Relaxed structures: K2Cd3SnP4

One point defect at a time was put into K2Cd3SnP4: Cd-on-K antisite (6-fold site); Ar interstitial; Cu interstitial. The perfect cell has 30 atoms. Its lattice was held, and the atoms relaxed.

K2Cd3SnP4 (P1), relaxed in r2SCAN:
30
Lattice="3.1549 4.313 -6.8012 -8.8888 -2.1565 0.0142 -3.1549 8.6261 6.8012" pbc="T T T"
K -5.735 2.156 -6.78
Cd -0.398 4.313 -5.613
Cd -3.359 4.313 -4.238
P -4.727 2.156 -3.593
P -4.727 6.469 -3.593
K -7.24 4.313 -3.425
P -0.817 4.313 -3.149
Cd -1.901 2.156 -2.4
Cd -1.901 6.469 -2.4
Sn -5.004 2.157 -1.068
Sn -5.004 6.47 -1.068
P -6.258 0 -0.191
P -6.258 4.313 -0.191
P -6.258 8.626 -0.191
K -8.89 2.156 0.022
K -8.89 6.469 0.022
P -2.707 2.157 0.065
P -2.707 6.47 0.065
P -2.707 10.783 0.065
Cd -3.553 4.313 1.188
Cd -3.553 8.626 1.188
Cd -6.514 4.313 2.564
Cd -6.514 8.626 2.564
P -7.882 6.469 3.208
K -10.395 4.313 3.376
K -10.395 8.626 3.376
P -3.972 4.313 3.652
P -3.972 8.626 3.652
Cd -5.056 6.469 4.401
Sn -8.159 6.47 5.733

K2Cd3SnP4 (P1), relaxed in PBEsol:
30
Lattice="3.1159 4.2812 -6.7321 -8.7812 -2.1406 0.0129 -3.1159 8.5624 6.7321" pbc="T T T"
K 3.103 4.281 -6.727
Cd -0.414 4.281 -5.567
Cd -3.304 4.282 -4.196
P -4.663 2.14 -3.576
P -4.663 6.421 -3.576
K -7.148 4.281 -3.393
P -0.787 4.281 -3.106
Cd -1.908 2.14 -2.393
Cd -1.908 6.421 -2.393
Sn -4.944 2.142 -1.049
Sn -4.944 6.423 -1.049
P -6.197 0 -0.172
P -6.197 4.281 -0.172
P -6.197 8.563 -0.172
K -0.013 4.281 0.005
K -0.013 8.562 0.005
P -2.645 2.141 0.076
P -2.645 6.422 0.076
P -2.645 10.703 0.076
Cd -3.53 4.281 1.165
Cd -3.53 8.562 1.165
Cd -6.42 4.282 2.536
Cd -6.42 8.563 2.536
P -7.779 6.421 3.156
K -10.264 4.281 3.339
K -10.264 8.562 3.339
P -3.903 4.281 3.626
P -3.903 8.562 3.626
Cd -5.023 6.421 4.339
Sn -8.06 6.423 5.684

K2Cd3SnP4 (P1), relaxed in r2SCAN+rVV10:
30
Lattice="3.1403 4.2955 -6.7717 -8.7896 -2.1478 0.041 -3.1403 8.591 6.7717" pbc="T T T"
K 3.133 4.295 -6.756
Cd -0.376 4.296 -5.576
Cd -3.304 4.296 -4.206
P -4.676 2.147 -3.568
P -4.676 6.443 -3.568
K -7.147 4.295 -3.394
P -0.775 4.295 -3.114
Cd -1.873 2.147 -2.385
Cd -1.873 6.443 -2.385
Sn -4.952 2.148 -1.048
Sn -4.952 6.444 -1.048
P -6.211 -0.001 -0.177
P -6.211 4.295 -0.177
P -6.211 8.591 -0.177
K -0.008 4.295 0.015
K -0.008 8.591 0.015
P -2.659 2.148 0.081
P -2.659 6.444 0.081
P -2.659 10.739 0.081
Cd -3.516 4.296 1.196
Cd -3.516 8.591 1.196
Cd -6.445 4.296 2.565
Cd -6.445 8.591 2.565
P -7.816 6.443 3.203
K -10.287 4.295 3.378
K -10.287 8.591 3.378
P -3.915 4.295 3.658
P -3.915 8.591 3.658
Cd -5.013 6.443 4.387
Sn -8.092 6.444 5.724

A neutral Cd-on-K antisite (6-fold site) in K2Cd3SnP4 (P1), 30-atom cell, relaxed in r2SCAN:
30
Lattice="3.1549 4.313 -6.8012 -8.8888 -2.1565 0.0142 -3.1549 8.6261 6.8012" pbc="T T T"
Cd -0.185 4.33 -5.544
Cd -3.348 4.302 -4.284
P -4.725 6.441 -3.559
K -7.196 0.086 -3.458
P -4.738 2.203 -3.513
K -7.239 4.316 -3.426
P -0.855 4.303 -3.138
Cd -2.013 2.162 -2.406
Cd -1.937 6.465 -2.379
Sn -5.117 2.163 -0.993
Sn -5.091 6.46 -1.027
P -6.436 -0.175 -0.197
P -6.336 4.31 -0.159
P -6.401 8.811 -0.167
K -0.048 4.229 0.024
K -8.878 6.494 0.023
P -2.784 2.163 0.066
P -2.773 6.482 0.102
P -2.667 10.776 0.12
Cd -3.619 4.309 1.203
Cd -3.413 8.632 1.315
Cd -6.72 8.678 2.522
Cd -6.527 4.279 2.574
K -10.36 4.227 3.339
P -7.847 6.461 3.287
P -3.976 4.3 3.686
P -3.928 8.635 3.806
Cd -5.076 6.451 4.395
Sn -8.1 6.496 5.826
Cd -11.386 6.483 5.987

A neutral Cd-on-K antisite (6-fold site) in K2Cd3SnP4 (P1), 30-atom cell, relaxed in PBEsol:
30
Lattice="3.1159 4.2812 -6.7321 -8.7812 -2.1406 0.0129 -3.1159 8.5624 6.7321" pbc="T T T"
Cd -0.202 4.297 -5.502
Cd -3.289 4.275 -4.239
P -4.68 2.179 -3.538
P -4.664 6.4 -3.546
K -7.106 0.066 -3.423
K -7.142 4.285 -3.407
P -0.82 4.278 -3.096
Cd -1.995 2.152 -2.404
Cd -1.933 6.422 -2.369
Sn -5.053 2.141 -1.006
Sn -5.026 6.426 -1.017
P -6.376 -0.156 -0.178
P -6.277 4.287 -0.148
P -6.315 8.716 -0.134
K -0.066 4.206 0.022
K -0.01 8.586 0.014
P -2.724 2.144 0.06
P -2.718 6.434 0.108
P -2.609 10.698 0.124
Cd -3.599 4.272 1.172
Cd -3.414 8.573 1.285
Cd -6.432 4.256 2.548
Cd -6.565 8.597 2.535
P -7.755 6.411 3.233
K -10.241 4.213 3.312
P -3.901 4.265 3.652
P -3.879 8.568 3.773
Cd -5.028 6.393 4.341
Sn -8.006 6.446 5.767
Cd -11.301 6.436 6.012

A neutral Cd-on-K antisite (6-fold site) in K2Cd3SnP4 (P1), 30-atom cell, relaxed in r2SCAN+rVV10:
30
Lattice="3.1403 4.2955 -6.7717 -8.7896 -2.1478 0.041 -3.1403 8.591 6.7717" pbc="T T T"
Cd -0.16 4.312 -5.517
Cd -3.291 4.286 -4.255
P -4.693 2.189 -3.521
P -4.669 6.418 -3.536
K -7.141 4.302 -3.399
P -0.803 4.291 -3.11
Cd -1.974 2.165 -2.4
Cd -1.906 6.44 -2.366
Sn -5.058 2.151 -0.995
Sn -5.03 6.439 -1.009
P -6.38 -0.162 -0.177
P -6.276 4.294 -0.146
P -6.333 8.757 -0.135
K -0.051 4.226 0.033
P -2.725 2.153 0.068
K -8.786 6.466 0.067
P -2.716 6.454 0.115
P -2.616 10.734 0.127
Cd -3.581 4.287 1.203
Cd -3.399 8.598 1.304
Cd -6.46 4.267 2.575
Cd -6.605 8.632 2.555
P -7.792 6.433 3.28
K -10.261 4.229 3.362
K -10.248 8.652 3.359
P -3.913 4.281 3.684
P -3.898 8.598 3.789
Cd -5.037 6.415 4.378
Sn -8.041 6.468 5.814
Cd -11.356 6.457 6.081

A neutral Ar interstitial in K2Cd3SnP4 (P1), 30-atom cell, relaxed in r2SCAN:
31
Lattice="3.1549 4.313 -6.8012 -8.8888 -2.1565 0.0142 -3.1549 8.6261 6.8012" pbc="T T T"
K -5.708 2.152 -6.75
Cd -0.333 4.293 -5.639
Cd -3.706 4.295 -4.374
P -4.868 2.092 -3.559
P -4.862 6.519 -3.46
K 1.597 6.568 -3.47
P -1.394 4.405 -3.428
Cd -1.845 2.223 -2.356
Cd -1.916 6.522 -2.269
Ar -7.831 2.073 -1.82
Sn -4.901 2.105 -1.019
Sn -5.025 6.458 -0.956
P -6.221 -0.102 -0.253
P -6.17 4.274 -0.058
P -6.246 8.616 -0.094
P -2.624 2.188 0.122
K -8.845 6.464 0.098
P -2.623 10.759 0.124
P -2.73 6.496 0.175
K -0.345 4.478 0.549
Cd -3.683 4.301 1.256
Cd -3.583 8.645 1.26
Cd -6.524 8.673 2.644
Cd -6.519 4.257 2.69
P -7.809 6.435 3.291
K -10.325 8.417 3.266
K -10.448 4.382 3.529
P -3.994 8.668 3.726
P -3.943 4.326 3.755
Cd -5.056 6.485 4.433
Sn -8.101 6.426 5.815

A neutral Ar interstitial in K2Cd3SnP4 (P1), 30-atom cell, relaxed in PBEsol:
31
Lattice="3.1159 4.2812 -6.7321 -8.7812 -2.1406 0.0129 -3.1159 8.5624 6.7321" pbc="T T T"
K -5.647 2.141 -6.681
Cd -0.339 4.26 -5.6
Cd -3.668 4.258 -4.335
P -4.806 2.069 -3.534
P -1.37 4.373 -3.385
P -4.787 6.473 -3.435
K 1.585 6.527 -3.44
Cd -1.865 2.196 -2.349
Cd -1.932 6.486 -2.26
Ar -7.726 2.052 -1.82
Sn -4.841 2.095 -0.99
Sn -4.976 6.41 -0.93
P -6.156 -0.087 -0.233
P -6.19 8.561 -0.073
P -6.123 4.24 -0.043
P -2.554 2.17 0.139
K -8.752 6.412 0.092
P -2.559 10.672 0.134
P -2.673 6.447 0.191
K -0.331 4.451 0.537
Cd -3.64 4.269 1.233
Cd -3.566 8.582 1.236
Cd -6.434 8.604 2.618
Cd -6.425 4.23 2.651
P -7.708 6.388 3.238
K -10.191 8.344 3.221
K -10.315 4.35 3.494
P -3.875 4.296 3.725
P -3.925 8.603 3.702
Cd -5.018 6.436 4.371
Sn -8.004 6.38 5.765

A neutral Ar interstitial in K2Cd3SnP4 (P1), 30-atom cell, relaxed in r2SCAN+rVV10:
31
Lattice="3.1403 4.2955 -6.7717 -8.7896 -2.1478 0.041 -3.1403 8.591 6.7717" pbc="T T T"
K -5.624 2.139 -6.689
Cd -0.287 4.277 -5.606
Cd -3.678 4.281 -4.362
P -4.814 2.082 -3.527
K 1.588 6.536 -3.452
P -1.375 4.403 -3.419
P -4.806 6.494 -3.422
Cd -1.826 2.225 -2.352
Cd -1.896 6.504 -2.245
Ar -7.739 2.054 -1.806
Sn -4.841 2.095 -0.99
Sn -4.978 6.426 -0.926
P -6.173 -0.104 -0.243
P -6.202 8.578 -0.076
P -6.127 4.248 -0.037
P -2.562 2.184 0.135
K -8.753 6.431 0.139
P -2.572 10.71 0.138
P -2.684 6.47 0.2
K -0.314 4.468 0.534
Cd -3.631 4.28 1.271
Cd -3.554 8.611 1.27
Cd -6.461 8.635 2.647
Cd -6.447 4.239 2.693
P -7.744 6.405 3.29
K -10.222 8.383 3.27
K -10.34 4.367 3.528
P -3.943 8.64 3.733
P -3.885 4.312 3.764
Cd -5.013 6.462 4.418
Sn -8.035 6.395 5.81

A neutral Cu interstitial in K2Cd3SnP4 (P1), 30-atom cell, relaxed in r2SCAN:
31
Lattice="3.1549 4.313 -6.8012 -8.8888 -2.1565 0.0142 -3.1549 8.6261 6.8012" pbc="T T T"
Cd -0.564 4.312 -5.606
Cd -3.482 4.291 -4.26
P -4.764 2.123 -3.6
P -4.732 6.494 -3.576
K -7.283 4.324 -3.438
P -0.861 4.31 -3.042
Cd -2.007 2.026 -2.58
Cd -2.013 6.578 -2.577
Sn -5.065 2.164 -1.054
Cu -2.338 4.297 -1.142
Sn -5.061 6.493 -1.041
P -6.225 -0.034 -0.18
P -6.258 4.345 -0.213
P -6.266 8.635 -0.215
K -0.049 0.005 -0.014
P -2.713 2.203 0.015
P -2.696 6.405 -0.004
K -0.037 8.623 0.009
K -8.584 2.156 0.14
P -2.711 10.808 0.096
Cd -3.601 8.621 1.127
Cd -3.712 4.322 1.222
Cd -6.59 4.382 2.521
Cd -6.57 8.577 2.483
P -7.934 6.482 3.228
K -10.414 4.307 3.347
K -10.445 8.62 3.378
P -3.954 8.57 3.61
P -3.955 4.36 3.683
Cd -5.128 6.483 4.4
Sn -8.189 6.46 5.77

A neutral Cu interstitial in K2Cd3SnP4 (P1), 30-atom cell, relaxed in PBEsol:
31
Lattice="3.1159 4.2812 -6.7321 -8.7812 -2.1406 0.0129 -3.1159 8.5624 6.7321" pbc="T T T"
Cd -0.571 4.279 -5.553
Cd -3.42 4.262 -4.201
P -4.707 2.106 -3.581
P -4.675 6.448 -3.554
K -7.191 4.292 -3.409
P -0.825 4.278 -3.001
Cd -1.992 2.008 -2.561
Cd -1.994 6.533 -2.557
Cu -2.344 4.266 -1.159
Sn -5 2.147 -1.037
Sn -4.995 6.443 -1.022
P -6.175 -0.031 -0.164
P -6.202 4.307 -0.199
P -6.213 8.574 -0.204
K -0.062 0.005 -0.015
P -2.653 2.18 0.025
P -2.634 6.36 0.009
K -0.048 8.562 0.01
K -8.497 2.138 0.144
P -2.654 10.73 0.103
Cd -3.579 8.559 1.104
Cd -3.672 4.287 1.201
Cd -6.494 4.346 2.497
Cd -6.476 8.516 2.459
P -7.835 6.434 3.176
K -10.282 4.277 3.305
K -10.315 8.554 3.336
P -3.884 8.503 3.582
P -3.884 4.331 3.655
Cd -5.091 6.435 4.338
Sn -8.089 6.416 5.716

A neutral Cu interstitial in K2Cd3SnP4 (P1), 30-atom cell, relaxed in r2SCAN+rVV10:
31
Lattice="3.1403 4.2955 -6.7717 -8.7896 -2.1478 0.041 -3.1403 8.591 6.7717" pbc="T T T"
Cd -0.538 4.296 -5.567
Cd -3.426 4.273 -4.225
P -4.713 2.113 -3.573
P -4.679 6.468 -3.548
K -7.185 4.304 -3.406
P -0.818 4.292 -3.013
Cd -1.972 2.015 -2.558
Cd -1.974 6.555 -2.556
Cu -2.333 4.28 -1.147
Sn -5.017 2.152 -1.033
Sn -5.009 6.468 -1.019
P -6.181 -0.036 -0.164
P -6.207 4.327 -0.196
P -6.219 8.603 -0.2
K -0.052 0.006 -0.006
P -2.665 2.189 0.032
P -2.645 6.383 0.014
K -0.039 8.591 0.02
P -2.662 10.766 0.112
K -8.513 2.148 0.17
Cd -3.564 8.586 1.133
Cd -3.669 4.304 1.228
Cd -6.52 4.362 2.523
Cd -6.499 8.542 2.485
P -7.864 6.455 3.225
K -10.3 4.291 3.347
K -10.335 8.585 3.383
P -3.897 8.533 3.613
P -3.894 4.344 3.686
Cd -5.086 6.455 4.388
Sn -8.123 6.435 5.761
